Relaxed structures from a DFT study of Si2H6 adsorbed on bare TiN(100)

They can include metastable forms and reference structures, such as a clean host or a free molecule. Learned potentials proposed many of the starting structures, and made any amorphous part.

A slab (H6N52Si2Ti52), relaxed in r2SCAN+rVV10 with the first 52 atoms held:
112
Lattice="10.77 0 0 0 10.77 0 0 0 27" pbc="T T F"
N 0 0 5
Ti 2.071 0.414 5
N 4.142 0.828 5
Ti 6.213 1.243 5
N 8.285 1.657 5
Ti 10.356 2.071 5
N 1.657 2.485 5
Ti 3.728 2.9 5
N 5.799 3.314 5
Ti 7.87 3.728 5
N 9.941 4.142 5
Ti 1.243 4.557 5
N 3.314 4.971 5
Ti 5.385 5.385 5
N 7.456 5.799 5
Ti 9.527 6.213 5
N 0.828 6.628 5
Ti 2.9 7.042 5
N 4.971 7.456 5
Ti 7.042 7.87 5
N 9.113 8.285 5
Ti 0.414 8.699 5
N 2.485 9.113 5
Ti 4.557 9.527 5
N 6.628 9.941 5
Ti 8.699 10.356 5
Ti 0 0 7.112
N 2.071 0.414 7.112
Ti 4.142 0.828 7.112
N 6.213 1.243 7.112
Ti 8.285 1.657 7.112
N 10.356 2.071 7.112
Ti 1.657 2.485 7.112
N 3.728 2.9 7.112
Ti 5.799 3.314 7.112
N 7.87 3.728 7.112
Ti 9.941 4.142 7.112
N 1.243 4.557 7.112
Ti 3.314 4.971 7.112
N 5.385 5.385 7.112
Ti 7.456 5.799 7.112
N 9.527 6.213 7.112
Ti 0.828 6.628 7.112
N 2.9 7.042 7.112
Ti 4.971 7.456 7.112
N 7.042 7.87 7.112
Ti 9.113 8.285 7.112
N 0.414 8.699 7.112
Ti 2.485 9.113 7.112
N 4.557 9.527 7.112
Ti 6.628 9.941 7.112
N 8.699 10.356 7.112
N 0 -0.001 9.238
Ti 2.076 0.413 9.217
N 4.145 0.825 9.239
Ti 6.215 1.233 9.224
N 8.285 1.657 9.237
Ti 10.357 2.071 9.217
N 1.657 2.485 9.236
Ti 3.727 2.9 9.217
N 5.799 3.314 9.238
Ti 7.869 3.738 9.224
N 9.939 4.146 9.239
Ti 1.238 4.558 9.217
N 3.314 4.972 9.237
Ti 5.391 5.396 9.227
N 7.455 5.802 9.235
Ti 9.514 6.222 9.235
N 0.826 6.629 9.241
Ti 2.907 7.044 9.226
N 4.972 7.457 9.235
N 9.112 8.283 9.234
Ti 0.406 8.696 9.226
N 2.487 9.112 9.241
Ti 4.57 9.519 9.235
N 6.629 9.939 9.235
Ti 8.693 10.344 9.227
Ti 7.043 7.87 9.262
Ti 0.005 0.006 11.224
Ti 4.14 0.827 11.229
Ti 8.287 1.667 11.224
Ti 1.657 2.485 11.227
Ti 5.797 3.304 11.224
Ti 9.944 4.144 11.229
Ti 3.309 4.965 11.224
Ti 0.832 6.627 11.23
Ti 2.482 9.114 11.23
N 5.372 5.367 11.347
Ti 7.452 5.783 11.257
Ti 4.956 7.449 11.258
Ti 9.128 8.292 11.258
Ti 6.631 9.958 11.257
N 8.711 10.374 11.347
N 2.072 0.417 11.381
N 6.213 1.249 11.381
N 10.359 2.074 11.38
N 3.725 2.897 11.381
N 7.871 3.721 11.382
N 1.242 4.554 11.381
N 9.533 6.209 11.387
N 2.892 7.037 11.383
N 7.041 7.87 11.395
N 0.423 8.704 11.383
N 4.551 9.531 11.387
H 7.135 5.745 13.465
H 5.053 7.145 13.472
H 9.041 8.591 13.459
H 6.958 9.985 13.468
Si 6.401 6.899 14.085
Si 7.695 8.829 14.08
H 6.088 6.424 15.464
H 8.017 9.299 15.46

A slab (H6N52Si2Ti52), relaxed in rev-vdW-DF2 with the first 52 atoms held:
112
Lattice="10.7851 0 0 0 10.7851 0 0 0 27.0378" pbc="T T F"
N 0 0 5.007
Ti 2.074 0.415 5.007
N 4.148 0.829 5.007
Ti 6.222 1.245 5.007
N 8.297 1.659 5.007
Ti 10.37 2.074 5.007
N 1.659 2.489 5.007
Ti 3.733 2.904 5.007
N 5.807 3.319 5.007
Ti 7.881 3.733 5.007
N 9.955 4.148 5.007
Ti 1.245 4.563 5.007
N 3.319 4.978 5.007
Ti 5.393 5.393 5.007
N 7.466 5.807 5.007
Ti 9.54 6.222 5.007
N 0.829 6.637 5.007
Ti 2.904 7.052 5.007
N 4.978 7.466 5.007
Ti 7.052 7.881 5.007
N 9.126 8.297 5.007
Ti 0.415 8.711 5.007
N 2.489 9.126 5.007
Ti 4.563 9.54 5.007
N 6.637 9.955 5.007
Ti 8.711 10.37 5.007
Ti 0 0 7.122
N 2.074 0.415 7.122
Ti 4.148 0.829 7.122
N 6.222 1.245 7.122
Ti 8.297 1.659 7.122
N 10.37 2.074 7.122
Ti 1.659 2.489 7.122
N 3.733 2.904 7.122
Ti 5.807 3.319 7.122
N 7.881 3.733 7.122
Ti 9.955 4.148 7.122
N 1.245 4.563 7.122
Ti 3.319 4.978 7.122
N 5.393 5.393 7.122
Ti 7.466 5.807 7.122
N 9.54 6.222 7.122
Ti 0.829 6.637 7.122
N 2.904 7.052 7.122
Ti 4.978 7.466 7.122
N 7.052 7.881 7.122
Ti 9.126 8.297 7.122
N 0.415 8.711 7.122
Ti 2.489 9.126 7.122
N 4.563 9.54 7.122
Ti 6.637 9.955 7.122
N 8.711 10.37 7.122
N 4.145 0.83 9.247
Ti 6.225 1.253 9.219
N 8.299 1.658 9.25
Ti 10.371 2.06 9.233
Ti 3.738 2.905 9.222
N 5.807 3.319 9.246
Ti 7.876 3.733 9.221
Ti 1.244 4.577 9.233
Ti 5.388 5.385 9.22
N 7.469 5.807 9.247
Ti 9.557 6.236 9.242
N 4.977 7.465 9.246
Ti 7.061 7.88 9.231
N 9.127 8.298 9.243
N 2.487 9.124 9.249
Ti 4.548 9.54 9.232
N 6.638 9.957 9.246
Ti 8.737 10.368 9.24
Ti 2.059 0.397 9.252
N 1.659 2.49 9.253
N 9.956 4.146 9.251
N 3.315 4.98 9.252
N 0.827 6.639 9.255
Ti 2.879 7.058 9.251
Ti 0.419 8.712 9.268
N 0.004 10.783 9.255
Ti 4.152 0.853 11.236
Ti 8.283 1.658 11.242
Ti 1.669 2.508 11.245
Ti 5.808 3.32 11.24
Ti 9.946 4.126 11.241
Ti 3.33 4.98 11.246
Ti 7.468 5.79 11.236
Ti 5.006 7.453 11.235
Ti 6.618 9.967 11.232
Ti 10.77 0.099 11.32
Ti 0.831 6.535 11.32
Ti 9.008 8.281 11.254
Ti 2.617 9.142 11.276
N 2.091 0.422 11.393
N 6.224 1.254 11.389
N 10.363 2.087 11.411
N 3.742 2.906 11.39
N 7.873 3.733 11.389
N 1.25 4.55 11.411
N 5.393 5.384 11.389
N 9.522 6.214 11.372
N 2.919 7.05 11.392
N 7.035 7.873 11.402
N 0.417 8.711 11.411
N 4.595 9.552 11.384
N 8.695 10.372 11.371
H 0.62 7.045 13.197
Si 0.266 8.683 13.171
H 10.758 10.334 13.193
H 3.252 9.261 13.485
H 9.595 8.398 13.564
Si 2.152 9.06 14.513
H 2.59 7.899 15.344
H 2.118 10.321 15.313

A slab (H6N52Si2Ti52), relaxed in vdW-DF2 with the first 52 atoms held:
112
Lattice="11.0371 0 0 0 11.0371 0 0 0 27.6696" pbc="T T F"
N 0 0 5.124
Ti 2.122 0.424 5.124
N 4.245 0.849 5.124
Ti 6.367 1.274 5.124
N 8.491 1.698 5.124
Ti 10.613 2.122 5.124
N 1.698 2.547 5.124
Ti 3.821 2.972 5.124
N 5.943 3.396 5.124
Ti 8.065 3.821 5.124
N 10.188 4.245 5.124
Ti 1.274 4.67 5.124
N 3.396 5.094 5.124
Ti 5.519 5.519 5.124
N 7.641 5.943 5.124
Ti 9.763 6.367 5.124
N 0.849 6.792 5.124
Ti 2.972 7.217 5.124
N 5.094 7.641 5.124
Ti 7.217 8.065 5.124
N 9.339 8.491 5.124
Ti 0.424 8.915 5.124
N 2.547 9.339 5.124
Ti 4.67 9.763 5.124
N 6.792 10.188 5.124
Ti 8.915 10.613 5.124
Ti 0 0 7.288
N 2.122 0.424 7.288
Ti 4.245 0.849 7.288
N 6.367 1.274 7.288
Ti 8.491 1.698 7.288
N 10.613 2.122 7.288
Ti 1.698 2.547 7.288
N 3.821 2.972 7.288
Ti 5.943 3.396 7.288
N 8.065 3.821 7.288
Ti 10.188 4.245 7.288
N 1.274 4.67 7.288
Ti 3.396 5.094 7.288
N 5.519 5.519 7.288
Ti 7.641 5.943 7.288
N 9.763 6.367 7.288
Ti 0.849 6.792 7.288
N 2.972 7.217 7.288
Ti 5.094 7.641 7.288
N 7.217 8.065 7.288
Ti 9.339 8.491 7.288
N 0.424 8.915 7.288
Ti 2.547 9.339 7.288
N 4.67 9.763 7.288
Ti 6.792 10.188 7.288
N 8.915 10.613 7.288
Ti 6.371 1.284 9.432
Ti 10.614 2.106 9.448
Ti 3.827 2.974 9.436
Ti 8.058 3.819 9.434
Ti 1.273 4.686 9.449
Ti 5.514 5.509 9.432
Ti 7.229 8.065 9.445
Ti 4.657 9.764 9.443
Ti 2.098 0.407 9.472
N 4.241 0.851 9.471
N 8.493 1.696 9.476
N 1.698 2.55 9.479
N 5.943 3.396 9.47
N 10.188 4.242 9.478
N 3.393 5.097 9.478
N 7.645 5.942 9.472
Ti 9.788 6.386 9.466
N 0.846 6.795 9.488
Ti 2.938 7.219 9.472
N 5.095 7.638 9.471
N 9.34 8.492 9.471
Ti 0.427 8.915 9.499
N 2.546 9.337 9.472
N 6.793 10.191 9.472
Ti 8.949 10.609 9.465
N 0.004 11.034 9.488
Ti 4.244 0.881 11.502
Ti 8.466 1.694 11.51
Ti 1.714 2.579 11.513
Ti 5.943 3.397 11.509
Ti 10.172 4.21 11.509
Ti 3.418 5.101 11.514
Ti 7.646 5.914 11.502
Ti 5.134 7.621 11.501
Ti 9.194 8.478 11.523
Ti 2.699 9.352 11.52
Ti 6.759 10.207 11.5
Ti 11.029 0.123 11.611
N 2.144 0.432 11.645
N 6.368 1.284 11.643
N 3.83 2.974 11.646
N 8.056 3.818 11.644
N 5.519 5.509 11.644
N 9.741 6.356 11.626
Ti 0.845 6.667 11.611
N 2.994 7.217 11.644
N 4.693 9.774 11.646
N 8.892 10.614 11.624
N 10.605 2.132 11.674
N 1.279 4.659 11.674
N 7.2 8.056 11.66
N 0.439 8.917 11.713
H 0.637 7.242 13.485
Si 0.281 8.886 13.487
H -0.001 10.546 13.484
H 9.884 8.611 13.897
H 3.26 9.474 14.11
Si 2.075 9.235 14.997
H 2.396 8.052 15.832
H 1.921 10.445 15.842

A slab (H6N52Si2Ti52), relaxed in RPBE with the first 52 atoms held:
112
Lattice="10.896 0 0 0 10.896 0 0 0 27.3159" pbc="T T F"
N 0 0 5.059
Ti 2.095 0.419 5.059
N 4.191 0.838 5.059
Ti 6.286 1.258 5.059
N 8.382 1.676 5.059
Ti 10.477 2.095 5.059
N 1.676 2.514 5.059
Ti 3.772 2.934 5.059
N 5.867 3.353 5.059
Ti 7.962 3.772 5.059
N 10.057 4.191 5.059
Ti 1.258 4.61 5.059
N 3.353 5.029 5.059
Ti 5.448 5.448 5.059
N 7.543 5.867 5.059
Ti 9.639 6.286 5.059
N 0.838 6.706 5.059
Ti 2.934 7.124 5.059
N 5.029 7.543 5.059
Ti 7.124 7.962 5.059
N 9.22 8.382 5.059
Ti 0.419 8.801 5.059
N 2.514 9.22 5.059
Ti 4.61 9.639 5.059
N 6.706 10.057 5.059
Ti 8.801 10.477 5.059
Ti 0 0 7.195
N 2.095 0.419 7.195
Ti 4.191 0.838 7.195
N 6.286 1.258 7.195
Ti 8.382 1.676 7.195
N 10.477 2.095 7.195
Ti 1.676 2.514 7.195
N 3.772 2.934 7.195
Ti 5.867 3.353 7.195
N 7.962 3.772 7.195
Ti 10.057 4.191 7.195
N 1.258 4.61 7.195
Ti 3.353 5.029 7.195
N 5.448 5.448 7.195
Ti 7.543 5.867 7.195
N 9.639 6.286 7.195
Ti 0.838 6.706 7.195
N 2.934 7.124 7.195
Ti 5.029 7.543 7.195
N 7.124 7.962 7.195
Ti 9.22 8.382 7.195
N 0.419 8.801 7.195
Ti 2.514 9.22 7.195
N 4.61 9.639 7.195
Ti 6.706 10.057 7.195
N 8.801 10.477 7.195
Ti 2.076 0.409 9.343
N 4.187 0.84 9.338
Ti 6.289 1.267 9.317
N 8.384 1.674 9.342
Ti 10.477 2.079 9.332
N 1.676 2.518 9.345
Ti 3.778 2.936 9.32
N 5.867 3.353 9.337
Ti 7.956 3.771 9.319
N 10.058 4.188 9.344
Ti 1.257 4.625 9.333
N 3.35 5.031 9.343
Ti 5.445 5.439 9.317
N 7.547 5.866 9.339
Ti 9.658 6.302 9.343
Ti 2.908 7.122 9.343
N 5.03 7.541 9.338
Ti 7.137 7.961 9.329
N 9.22 8.383 9.344
N 2.515 9.218 9.344
Ti 4.603 9.641 9.322
N 6.707 10.06 9.339
Ti 8.828 10.474 9.343
N 0.835 6.707 9.356
Ti 0.419 8.801 9.365
N 0.003 10.893 9.356
Ti 4.19 0.86 11.341
Ti 8.364 1.674 11.349
Ti 5.867 3.353 11.346
Ti 10.046 4.163 11.349
Ti 7.546 5.846 11.342
Ti 5.058 7.531 11.34
Ti 2.642 9.233 11.349
Ti 6.68 10.071 11.341
Ti 10.886 0.105 11.442
Ti 1.688 2.54 11.351
Ti 3.369 5.034 11.351
Ti 0.839 6.598 11.442
Ti 9.098 8.369 11.372
N 2.116 0.426 11.509
N 6.286 1.266 11.513
N 10.469 2.106 11.538
N 3.78 2.936 11.514
N 7.953 3.77 11.513
N 1.264 4.598 11.538
N 5.448 5.44 11.513
N 9.618 6.274 11.493
N 2.954 7.126 11.509
N 7.11 7.955 11.525
N 4.625 9.647 11.518
N 8.779 10.48 11.492
N 0.439 8.804 11.562
H 0.636 7.135 13.339
Si 0.266 8.77 13.341
H 10.891 10.425 13.339
H 9.702 8.486 13.721
H 3.183 9.371 14.546
Si 1.824 9.079 15.123
H 1.96 7.849 15.97
H 1.454 10.246 15.989
